Relaxed structures from a DFT study of a C dangling bond (backed by three Si) near the interface of SiO2 on 4H-SiC(1-100)

They can include metastable forms and reference structures, such as a clean host or a free molecule. Learned potentials proposed many of the starting structures, and made any amorphous part.

A periodic cell (C160H7O138Si224, charge -1), relaxed in HSE06:
529
Lattice="12.3112 10.0772 0 -12.3112 10.0772 0 -0.1149 0.7693 25.09" pbc="T T T"
Si -4.682 5.168 0.199
Si 4.532 5.28 0.186
C -4.541 7.072 0.211
C 7.77 7.073 0.21
C -7.698 7.193 0.166
C 4.614 7.194 0.166
H -9.269 10.028 0.187
H 3.042 10.028 0.188
Si -4.682 15.245 0.199
Si 4.532 15.357 0.186
Si 1.484 5.294 0.33
C 1.496 7.184 0.254
Si 1.484 15.371 0.329
C 1.496 17.261 0.253
Si -1.558 5.146 0.371
C -1.564 7.037 0.381
Si -1.558 15.223 0.37
C -1.563 17.114 0.38
Si 3.032 2.786 1.133
C -3.155 4.541 1.143
Si -9.248 7.762 1.143
Si -6.139 7.771 1.067
Si 3.063 7.762 1.144
Si 6.172 7.771 1.067
Si 3.032 12.863 1.132
C -3.155 14.619 1.142
C -6.232 14.654 1.062
C 6.079 14.655 1.062
Si -0.011 2.649 1.173
Si -3.121 2.697 1.242
C -0.006 4.536 1.188
C 3.04 4.679 1.195
Si -3.092 7.757 1.214
Si -0.025 7.76 1.198
Si 9.22 7.756 1.213
C -9.262 9.63 1.21
C -0.071 9.638 1.211
C 3.05 9.63 1.211
C -6.137 9.655 1.176
C -3.114 9.653 1.199
C 6.175 9.655 1.175
C 9.198 9.653 1.197
Si -0.011 12.726 1.173
Si -6.209 12.769 1.152
Si -3.121 12.774 1.242
Si 6.102 12.769 1.151
C -0.006 14.613 1.188
C 3.04 14.756 1.195
Si -0.025 17.837 1.197
C -0.071 19.715 1.21
C 1.535 2.087 2.039
Si -7.713 10.281 2.035
Si 4.599 10.281 2.034
C -7.757 12.179 2.011
C 1.535 12.165 2.039
C 4.556 12.179 2.01
C -1.563 2.081 2.083
Si -10.805 10.271 2.055
Si -4.641 10.267 2.106
Si -1.583 10.264 2.112
Si 1.505 10.272 2.056
Si 7.671 10.267 2.104
Si 10.729 10.263 2.11
C -4.674 12.163 2.078
C -1.563 12.158 2.083
C 7.638 12.163 2.078
Si -6.196 5.218 2.884
Si -3.127 5.213 2.927
Si 6.115 5.217 2.884
C -6.157 7.117 2.862
C 3.058 7.139 2.928
C 6.154 7.117 2.862
Si -3.127 15.289 2.927
C 3.059 17.216 2.928
Si -0.024 5.202 2.96
Si 3.05 5.252 2.959
C -3.099 7.108 2.96
C -0.021 7.102 2.954
Si -0.024 15.278 2.96
Si 3.05 15.329 2.958
C -3.099 17.185 2.959
C -0.021 17.178 2.953
Si -1.565 2.704 3.843
Si 1.517 2.707 3.823
C -4.663 4.595 3.808
C -1.58 4.592 3.823
C 1.515 4.597 3.848
C 4.589 4.601 3.81
Si -4.643 7.736 3.822
Si -1.559 7.733 3.848
Si 1.517 7.748 3.834
Si 7.668 7.735 3.821
Si -7.703 7.753 3.791
Si 4.608 7.753 3.791
C -10.807 9.635 3.829
C -7.712 9.641 3.811
C 1.504 9.636 3.83
C 4.6 9.641 3.811
Si -7.737 12.787 3.803
Si -4.656 12.783 3.838
Si -1.566 12.781 3.844
Si 1.518 12.784 3.823
Si 4.576 12.787 3.802
Si 7.656 12.784 3.837
C -4.664 14.672 3.808
C -1.58 14.668 3.822
C 1.516 14.674 3.848
C 4.591 14.678 3.81
Si -1.559 17.808 3.846
Si 1.518 17.824 3.833
C -4.638 9.624 3.857
C -1.571 9.621 3.864
C 7.673 9.624 3.855
C 10.741 9.621 3.862
Si -0.027 0.185 4.729
C -0.026 2.082 4.713
Si -9.259 10.262 4.705
Si -6.184 10.265 4.715
Si -3.103 10.26 4.744
Si -0.027 10.263 4.732
Si 3.052 10.262 4.705
Si 6.128 10.265 4.714
Si 9.208 10.259 4.741
C -9.264 12.158 4.701
C -6.198 12.158 4.691
C -3.108 12.157 4.72
C -0.025 12.16 4.712
C 3.051 12.158 4.697
C 6.116 12.158 4.692
C 9.204 12.157 4.72
Si -4.65 5.228 5.592
Si -1.573 5.227 5.603
Si 1.507 5.228 5.622
Si 4.59 5.228 5.588
C -7.71 7.124 5.575
C -4.641 7.119 5.595
C -1.563 7.116 5.616
C 1.513 7.122 5.613
C 4.6 7.124 5.575
C 7.669 7.118 5.593
Si -4.65 15.303 5.592
Si -1.573 15.301 5.603
Si 1.507 15.303 5.623
Si 4.591 15.305 5.588
C -1.563 17.192 5.614
C 1.514 17.198 5.612
Si -0.034 2.708 6.486
C -3.105 4.596 6.483
C -0.042 4.597 6.499
C 3.053 4.596 6.494
Si -6.176 7.747 6.477
Si -3.102 7.746 6.498
Si -0.03 7.745 6.51
Si 3.06 7.743 6.486
Si 6.135 7.745 6.476
C -9.263 9.631 6.479
C -6.179 9.633 6.482
C -3.096 9.633 6.508
C -0.03 9.632 6.501
C 3.049 9.631 6.479
C 6.133 9.633 6.481
C 9.215 9.631 6.505
Si -9.268 12.783 6.473
Si -6.186 12.781 6.459
Si -3.1 12.782 6.497
Si -0.034 12.783 6.488
Si 3.045 12.783 6.468
Si 6.125 12.782 6.46
Si 9.21 12.784 6.494
C -6.191 14.67 6.463
C -3.106 14.672 6.482
C -0.041 14.674 6.498
C 3.056 14.674 6.493
C 6.122 14.67 6.465
Si -3.102 17.819 6.495
Si -0.03 17.818 6.507
Si 3.061 17.819 6.485
C -0.029 19.707 6.499
C -7.724 12.155 7.322
C -4.652 12.158 7.344
C 1.505 12.158 7.343
C 4.591 12.155 7.321
C 7.665 12.157 7.349
C -1.56 2.088 7.394
C 1.497 2.079 7.354
Si -10.804 10.262 7.376
Si -7.721 10.26 7.355
Si -4.638 10.267 7.376
Si -1.559 10.271 7.407
Si 1.508 10.265 7.379
Si 4.589 10.26 7.354
Si 7.673 10.263 7.371
Si 10.753 10.266 7.397
C -1.56 12.168 7.395
C -6.166 7.117 8.242
C 6.143 7.117 8.241
Si -6.188 15.301 8.233
Si 6.122 15.303 8.234
Si -3.102 5.232 8.264
Si -0.051 5.229 8.284
Si 3.053 5.224 8.282
C -3.099 7.123 8.269
C -0.039 7.12 8.29
C 3.06 7.118 8.269
Si -3.101 15.302 8.266
Si -0.052 15.299 8.285
Si 3.053 15.3 8.282
C -3.1 17.197 8.266
C -0.038 17.195 8.287
C 3.063 17.195 8.267
Si 1.486 2.697 9.123
C -4.654 4.595 9.091
C 1.488 4.587 9.144
Si -7.689 7.732 9.141
Si 4.621 7.732 9.14
Si 7.675 7.745 9.15
C -7.715 9.615 9.117
C -4.629 9.636 9.141
C 4.596 9.616 9.116
C 7.682 9.633 9.139
Si -7.717 12.781 9.075
Si -4.644 12.784 9.118
Si 1.487 12.773 9.116
Si 4.592 12.782 9.075
Si 7.664 12.786 9.117
C -4.658 14.674 9.088
C 1.492 14.666 9.141
Si -1.559 2.714 9.183
C -1.584 4.606 9.209
C 4.606 4.594 9.16
Si 1.511 7.748 9.155
Si -4.635 7.754 9.153
Si -1.581 7.758 9.191
C -10.81 9.628 9.151
C -1.554 9.643 9.181
C 1.5 9.631 9.152
C 10.757 9.636 9.172
Si -1.558 12.784 9.2
C -1.584 14.682 9.209
C 4.609 14.671 9.161
Si -1.581 17.821 9.185
Si 1.513 17.817 9.152
C -9.26 12.122 9.901
C -6.205 12.147 9.945
C 3.055 12.123 9.899
C 6.111 12.147 9.946
Si -9.251 10.225 10.003
Si 3.057 10.228 10.003
Si -6.18 10.266 9.988
Si 6.128 10.264 9.984
Si 9.217 10.273 10.04
C -3.131 12.168 10.009
C 9.196 12.156 10.011
C -0.015 2.096 10.101
Si -3.093 10.292 10.058
Si -0.024 10.287 10.098
C 0.007 12.184 10.084
Si -0.023 20.345 10.082
Si -4.664 5.238 10.837
Si -4.657 15.301 10.839
Si 1.48 5.236 10.912
C -7.646 7.112 10.924
C -4.632 7.133 10.931
C 1.516 7.123 10.927
C 4.665 7.112 10.923
C 7.68 7.131 10.93
Si 1.47 15.302 10.914
C 1.517 17.199 10.923
Si 4.651 5.218 10.972
Si -1.596 5.263 11.016
C -1.602 7.152 10.993
Si -1.597 15.323 11.022
Si 4.643 15.295 10.974
C -1.603 17.226 10.988
Si -9.275 12.774 11.598
Si 3.021 12.772 11.599
C 3.032 4.585 11.729
C 6.139 9.679 11.748
Si -6.234 12.751 11.699
Si 6.064 12.752 11.698
C 3.03 14.661 11.729
C -3.193 4.564 11.774
Si 3.108 7.697 11.765
Si -6.135 7.808 11.824
Si -0.033 7.774 11.81
Si 6.176 7.805 11.82
C -9.238 9.565 11.784
C 3.076 9.567 11.783
C -6.174 9.679 11.752
C -3.098 9.695 11.835
C 9.221 9.696 11.828
Si -3.048 12.742 11.83
Si 9.208 12.763 11.781
C -6.107 14.625 11.839
C -3.193 14.635 11.778
C 6.206 14.625 11.842
Si -0.032 17.831 11.803
Si 3.107 17.768 11.764
Si -0.013 2.751 11.915
C -0.048 4.646 11.92
Si -3.139 7.834 11.873
C -0.014 9.623 11.883
C -0.049 14.723 11.919
Si -3.138 17.894 11.864
C -0.019 19.7 11.878
Si -0.065 12.805 11.955
C 1.614 2.049 12.641
Si -7.718 10.28 12.635
Si 4.589 10.281 12.634
C -1.571 12.138 12.642
C 1.609 12.127 12.641
C -7.797 12.168 12.573
C -4.706 12.201 12.621
C 4.514 12.17 12.572
C 7.602 12.2 12.62
C -1.577 2.086 12.701
Si -10.741 10.22 12.678
Si 1.563 10.224 12.681
Si -4.656 10.339 12.663
Si 7.647 10.334 12.654
Si 10.761 10.291 12.782
Si -1.55 10.362 12.788
O -3.618 4.935 13.128
O -3.631 15.041 13.122
O 3.28 6.92 13.216
O 3.274 16.995 13.216
O -0.074 7.094 13.304
O -0.072 17.175 13.301
Si 2.985 5.331 13.432
Si 2.976 15.405 13.432
O -5.932 7.505 13.453
O 6.383 7.513 13.45
O -3.351 7.557 13.499
Si -5.156 14.519 13.5
Si 7.151 14.52 13.501
O -3.341 17.656 13.498
Si 0.081 5.505 13.605
Si 0.069 15.572 13.605
H -1.645 2.477 13.725
O 2.122 2.522 13.921
O 2.127 12.597 13.925
O -5.014 12.913 13.86
O 7.311 12.909 13.859
H -7.686 9.831 14.042
H 4.637 9.831 14.04
Si -8.548 12.854 14.104
Si 3.759 12.854 14.105
O 1.562 5.241 14.178
O -10.58 9.719 14.212
O -4.716 9.728 14.177
O 1.748 9.711 14.211
O 7.607 9.736 14.171
O 1.556 15.319 14.178
O 3.994 4.401 14.309
Si -4.657 8.106 14.321
Si 7.654 8.109 14.319
O -1.489 9.774 14.34
O 3.995 14.48 14.307
O 10.821 9.839 14.361
O -5.681 5.114 14.84
O -0.916 5.086 14.807
O -5.69 15.202 14.83
O -0.922 15.206 14.823
O -8.122 12.165 15.475
O 4.205 12.169 15.474
O 2.798 7.745 15.747
Si 1.767 9.007 15.657
O 2.795 17.824 15.743
Si 1.765 19.083 15.655
O -4.65 7.833 15.918
O 7.653 7.842 15.915
Si -1.123 9.423 15.866
Si -1.125 19.499 15.887
O 0.246 8.54 15.968
O 0.239 18.617 15.958
Si -0.964 4.685 16.37
Si -0.968 14.774 16.374
Si -6.197 15.239 16.356
Si 6.111 15.24 16.363
O -1.283 3.101 16.458
O -7.229 6.414 16.454
O 5.083 6.411 16.462
O -1.304 13.202 16.489
O -2.341 8.686 16.615
O -2.354 18.766 16.607
O -10.017 10.101 16.741
O 2.303 10.102 16.741
Si -8.318 7.53 16.824
Si 3.995 7.529 16.828
O -0.8 10.711 16.772
O 11.512 10.702 16.799
Si -8.104 12.919 16.905
Si 4.206 12.918 16.906
O -6.819 13.867 16.945
O 5.49 13.87 16.954
O 2.964 3.853 17.109
O 0.46 4.926 17.142
O -2.17 5.448 17.104
O -7.678 9.027 17.082
O 4.639 9.023 17.089
O 2.963 13.929 17.107
O 0.464 15.013 17.14
O -2.161 15.557 17.12
O -4.874 5.265 17.23
Si -3.795 8.361 17.227
Si 8.503 8.363 17.23
O -4.867 15.342 17.217
Si -0.609 2.039 17.471
Si -0.616 12.117 17.459
O 0.939 2.424 17.718
Si -8.708 10.153 17.704
Si 3.607 10.152 17.706
O 0.934 12.504 17.709
Si 1.54 3.924 17.842
Si 1.535 14.001 17.835
O -8.115 11.648 17.915
O 4.203 11.647 17.915
Si -3.513 5.537 18
O -4.527 9.639 17.968
O 7.782 9.648 17.966
Si -3.513 15.618 17.998
O 3.267 7.113 18.221
O 3.267 17.192 18.217
O -3.641 7.143 18.326
O -3.659 17.226 18.328
O -1.27 2.148 18.933
O -1.263 12.199 18.933
O -3.446 4.374 19.148
O -3.451 14.454 19.146
O -9.106 9.608 19.178
O 3.209 9.607 19.182
O 1.809 4.329 19.381
O 1.811 14.404 19.377
Si -4.298 10.21 19.501
Si 8.011 10.212 19.502
Si -8.971 8.031 19.55
Si 3.341 8.031 19.553
O -2.731 9.799 19.649
O 9.58 9.8 19.645
O -4.431 11.871 19.785
O 7.88 11.872 19.786
O -7.5 7.782 20.159
O 4.812 7.78 20.161
Si -3.763 13.338 20.309
Si 8.546 13.339 20.313
O -0.613 8.183 20.37
O -0.613 18.261 20.367
Si -1.037 2.18 20.534
O 2.085 7.641 20.463
O -5.308 9.325 20.472
O 7.004 9.324 20.472
Si -1.034 12.251 20.529
O 2.083 17.72 20.459
Si -1.643 9.392 20.765
Si -1.643 19.468 20.761
Si 1.206 4.352 20.877
Si 1.207 14.426 20.871
O 0.186 3.107 21.023
O 0.189 13.18 21.02
O -2.416 2.811 21.089
O 0.407 5.759 21.056
Si 0.621 7.366 21.075
Si -6.207 8.08 21.074
Si 6.104 8.078 21.075
O -0.79 10.74 21.07
O 11.522 10.742 21.058
O -2.411 12.89 21.082
O 0.408 15.834 21.053
Si 0.62 17.441 21.072
O -5.384 6.69 21.257
O 6.929 6.689 21.257
O -4.533 14.269 21.437
O 7.774 14.271 21.436
O 2.429 4.154 21.956
O -2.63 8.977 21.966
O 9.682 8.98 21.965
O 2.43 14.232 21.954
Si -4.518 5.656 22.171
Si -4.515 15.731 22.17
O -3.078 6.431 22.362
O -3.076 16.51 22.361
O -6.826 8.359 22.534
O 5.487 8.36 22.535
O 0.639 7.903 22.586
O 0.639 17.981 22.583
Si -2.936 7.891 23.086
O -9.372 8.983 23.141
O 2.94 8.983 23.142
Si -2.935 17.97 23.084
Si 2.74 4.515 23.504
Si 2.74 14.592 23.502
Si -7.834 8.938 23.63
Si 4.478 8.938 23.631
O -4.998 5.474 23.723
Si 1.411 8.797 23.664
O -11.547 10.304 23.704
O 0.765 10.304 23.706
O -4.996 15.551 23.722
Si 1.41 18.873 23.663
O 4.089 5.424 23.767
O -7.338 10.499 23.759
O 4.974 10.499 23.759
O 4.09 15.501 23.766
O 1.457 5.425 23.922
O -4.306 8.238 23.929
O 8.006 8.239 23.928
O -1.816 10.946 23.918
O 10.495 10.948 23.916
O -4.66 10.978 23.884
O 7.652 10.979 23.883
O 1.458 15.502 23.921
H -1.622 5.501 24.05
H -1.622 15.579 24.049
O -1.663 8.112 24.067
O -1.662 18.19 24.066
Si -0.328 1.037 24.586
O 2.858 3.269 24.576
Si -0.328 11.115 24.587
Si -6.134 11.197 24.576
Si 6.178 11.197 24.575
Si -3.238 11.285 24.626
Si 9.073 11.285 24.625
O 2.859 13.346 24.575
O -0.091 2.654 24.785
O -0.091 12.731 24.785
O -6.347 12.803 24.764
O 5.966 12.804 24.763
O -3.228 12.905 24.832
O 9.085 12.905 24.832
